Relaxed structures: In0.5625Al0.4375As/GaAs0.4375Sb0.5625 on InAs(110)

Each layer is strained to the substrate's lattice, and an alloy is one quasirandom cell.

Bulk In0.5625Al0.4375As, strained in its (110) plane (7 Al, 16 As and 9 In atoms), relaxed in r2SCAN+rVV10:
32
Lattice="8.6069 0 0 0 12.172 0 0 0 8.1791" pbc="T T T"
As 2.26 4.584 0.917
As 6.442 10.58 0.92
In 4.335 0.019 0.987
In 8.566 0.037 0.984
As 6.339 4.473 1.021
Al 4.334 6.01 0.989
In 8.571 6.009 0.983
As 2.154 10.697 1.025
As 8.494 1.659 3.067
In 2.202 3.04 3.081
Al 6.405 3.044 3.082
As 4.307 7.398 3.069
As 0.007 7.6 3.077
In 2.211 9.079 3.092
In 6.404 9.07 3.091
As 4.42 1.519 3.16
Al 4.335 0.039 5.149
In 8.572 0.033 5.148
As 6.351 4.496 5.112
Al 4.335 6.013 5.144
In 8.572 6.006 5.147
As 2.266 10.791 5.114
As 2.253 4.607 5.217
As 6.337 10.674 5.22
As 4.305 1.633 7.064
Al 2.202 3.067 7.141
Al 6.409 3.053 7.142
As 8.498 7.716 7.142
In 2.205 9.082 7.135
Al 6.409 9.09 7.137
As 0.002 1.772 7.154
As 4.42 7.513 7.154

Bulk GaAs0.4375Sb0.5625, strained in its (110) plane (7 As, 16 Ga and 9 Sb atoms), relaxed in r2SCAN+rVV10:
32
Lattice="8.6069 0 0 0 12.172 0 0 0 8.2483" pbc="T T T"
As 2.133 4.605 1.093
Sb 6.468 4.594 1.079
Ga 0.103 6.091 1.123
Ga 4.195 6.078 1.138
As 2.141 10.637 1.071
As 6.47 10.63 1.089
Ga 4.303 11.98 1.058
Ga 0.008 12.063 1.124
Ga 2.066 3.006 2.997
Ga 6.455 9.03 3.003
As 0.042 1.475 3.056
Sb 4.277 1.485 3.068
Ga 6.559 2.891 3.088
As 0.027 7.667 3.051
As 4.274 7.668 3.054
Ga 2.148 9.116 3.079
Ga 0.001 6.2 5.049
Ga 4.303 6.178 5.037
Ga 0.112 12.16 5.05
Sb 2.136 4.616 5.114
Sb 6.473 4.604 5.098
As 2.13 10.637 5.107
Sb 6.468 10.648 5.124
Ga 4.183 12.068 5.142
Sb 0.033 1.501 7.242
Ga 6.452 3.023 7.214
Sb 0.029 7.672 7.245
Sb 4.274 7.677 7.243
Ga 2.132 9.281 7.218
Sb 4.265 1.486 7.252
Ga 2.148 3.136 7.333
Ga 6.473 9.189 7.334

A superlattice of the two layers (14 Al, 46 As, 32 Ga, 18 In and 18 Sb atoms), relaxed in r2SCAN:
128
Lattice="8.6069 0 0 0 12.172 0 0 0 32.8547" pbc="T T T"
As 2.253 4.545 1.025
As 6.446 10.547 1.029
As 2.16 10.588 0.966
As 6.345 4.46 1.13
Al 4.311 5.952 1.116
In 8.588 5.954 1.06
In 4.32 12.104 1.116
In 8.588 12.101 1.076
As 8.498 1.596 3.123
Al 6.406 2.976 3.149
As 0.003 7.543 3.149
In 2.21 9.003 3.082
In 2.203 2.961 3.154
As 4.305 7.34 3.173
In 6.402 8.999 3.166
As 4.419 1.456 3.257
As 2.262 10.724 5.117
As 6.351 4.43 5.176
Al 4.333 5.943 5.231
In 8.573 5.94 5.218
Al 4.332 12.144 5.229
In 8.571 12.143 5.209
As 2.251 4.539 5.287
As 6.335 10.613 5.29
As 4.301 1.564 7.14
As 0.002 1.701 7.223
Al 2.198 3 7.211
Al 6.409 2.983 7.197
As 4.417 7.456 7.223
As 8.497 7.653 7.211
In 2.2 9.025 7.16
Al 6.409 9.027 7.204
As 6.341 4.417 9.236
As 2.259 4.523 9.162
Al 4.333 5.944 9.226
In 8.573 5.952 9.239
As 6.442 10.512 9.169
As 2.151 10.621 9.249
In 4.331 12.119 9.238
In 8.567 12.142 9.237
As 8.494 1.605 11.317
In 2.203 2.981 11.325
Al 6.405 2.986 11.282
As 4.308 7.324 11.306
In 2.209 8.999 11.323
In 6.405 8.998 11.337
As 4.422 1.463 11.397
As 0.003 7.519 11.355
As 6.347 4.412 13.313
As 2.263 10.737 13.323
In 8.571 5.933 13.444
Al 4.332 5.951 13.388
Al 4.328 12.15 13.377
In 8.579 12.137 13.389
As 2.255 4.525 13.482
As 6.341 10.617 13.451
Al 6.421 2.908 15.291
As 4.395 7.539 15.339
As 4.285 1.495 15.351
Al 2.181 3.009 15.429
As 8.518 7.667 15.441
In 2.183 9.095 15.39
Al 6.427 9.085 15.406
As 0.014 1.612 15.471
As 2.131 4.651 17.34
As 6.465 10.669 17.333
Ga 4.318 12.087 17.293
Ga 8.603 0.006 17.394
Sb 6.469 4.612 17.351
Ga 4.224 6.125 17.392
Ga 0.071 6.166 17.397
As 2.146 10.753 17.464
Sb 4.285 1.56 19.339
Ga 2.065 3.087 19.286
As 0.031 7.731 19.344
As 4.27 7.732 19.316
Ga 6.456 9.105 19.289
As 0.043 1.538 19.367
Ga 6.57 2.96 19.401
Ga 2.148 9.203 19.423
Ga 4.301 6.246 21.309
Ga 0.002 6.268 21.341
Ga 0.112 0.045 21.354
Sb 2.136 4.681 21.407
Sb 6.474 4.674 21.409
As 2.133 10.7 21.447
Sb 6.466 10.709 21.416
Ga 4.183 12.134 21.412
Sb 0.031 1.571 23.535
Sb 4.268 1.551 23.53
Ga 6.449 3.095 23.532
Sb 0.03 7.736 23.536
Sb 4.274 7.731 23.531
Ga 2.137 9.342 23.544
Ga 2.152 3.2 23.623
Ga 6.469 9.248 23.624
As 2.134 4.664 25.634
As 2.143 10.712 25.623
As 6.468 10.697 25.622
Ga 4.306 12.05 25.59
Sb 6.47 4.651 25.664
Ga 4.197 6.139 25.682
Ga 0.104 6.152 25.655
Ga 0.005 12.13 25.656
Ga 2.064 3.065 27.543
Ga 6.456 9.1 27.537
As 0.044 1.527 27.595
Sb 4.278 1.547 27.61
As 0.029 7.743 27.566
As 4.274 7.741 27.594
Ga 2.15 9.19 27.62
Ga 6.564 2.948 27.689
Ga 0 6.271 29.546
Ga 0.107 0.049 29.594
Sb 2.134 4.699 29.634
Ga 4.305 6.24 29.567
Sb 6.476 4.688 29.695
As 2.137 10.688 29.663
Sb 6.465 10.705 29.669
Ga 4.19 12.122 29.679
Sb 4.287 1.609 31.741
Sb 0.02 1.651 31.718
Sb 0.011 7.723 31.73
Ga 2.165 9.272 31.736
Ga 2.175 3.194 31.825
Sb 4.292 7.64 31.831
Ga 6.44 9.196 31.841
Ga 6.437 3.163 31.868
